Trigonal Cu4GaGe3 from first principles

This crystal was built from Fe4GaGe3 (R3; itself a constructed crystal) by replacing Fe by Cu.

We optimised the atoms and lattice with plane-wave PBEsol in VASP, keeping the symmetry. For comparison we relaxed it with the machine-learned potential SevenNet-l3i5.

Computing times, on virtual CPUs of a shared AMD EPYC server
Method | k-points | One run
PBEsol (VASP) | 8×8×8 | not given
r2SCAN (GPAW) | 8×8×8 | 2.6 min on 8 CPUs
SevenNet-l3i5 | n/a | under 1 s on 1 CPU
One run is the wall time to compute the 8-atom cell from scratch, at fixed geometry with those k-points, plus any analysis of its bands, orbitals and charges, which differs between methods.

The cell's proportions changed by 29% as it relaxed. The density of states is a broadened average over interpolated bands, and can be 20% or more from the value at the Fermi level itself.

Property | PBEsol | SevenNet-l3i5
Formation energy (eV/atom) | 0.060 | 0.095
Volume per atom (Å³) | 14.34 | 15.10
Density of states at E_F (states/eV per atom) | 0.33 | n/a

It has no band gap in PBEsol.

At 0 K, SevenNet-l3i5 finds a vibration that is very soft or unstable. In PBEsol it is unstable against its elements.

data_Cu4GaGe3
_symmetry_space_group_name_H-M 'R3'
_symmetry_Int_Tables_number 146
_cell_length_a 6.282
_cell_length_b 6.282
_cell_length_c 10.069
_cell_angle_alpha 90
_cell_angle_beta 90
_cell_angle_gamma 120
loop_
_atom_site_label
_atom_site_fract_x
_atom_site_fract_y
_atom_site_fract_z
Cu1 0 0 0.0754
Cu2 0.0985 0.4408 0.1221
Ga1 0 0 0.6881
Ge1 0.3284 0.2434 0.2442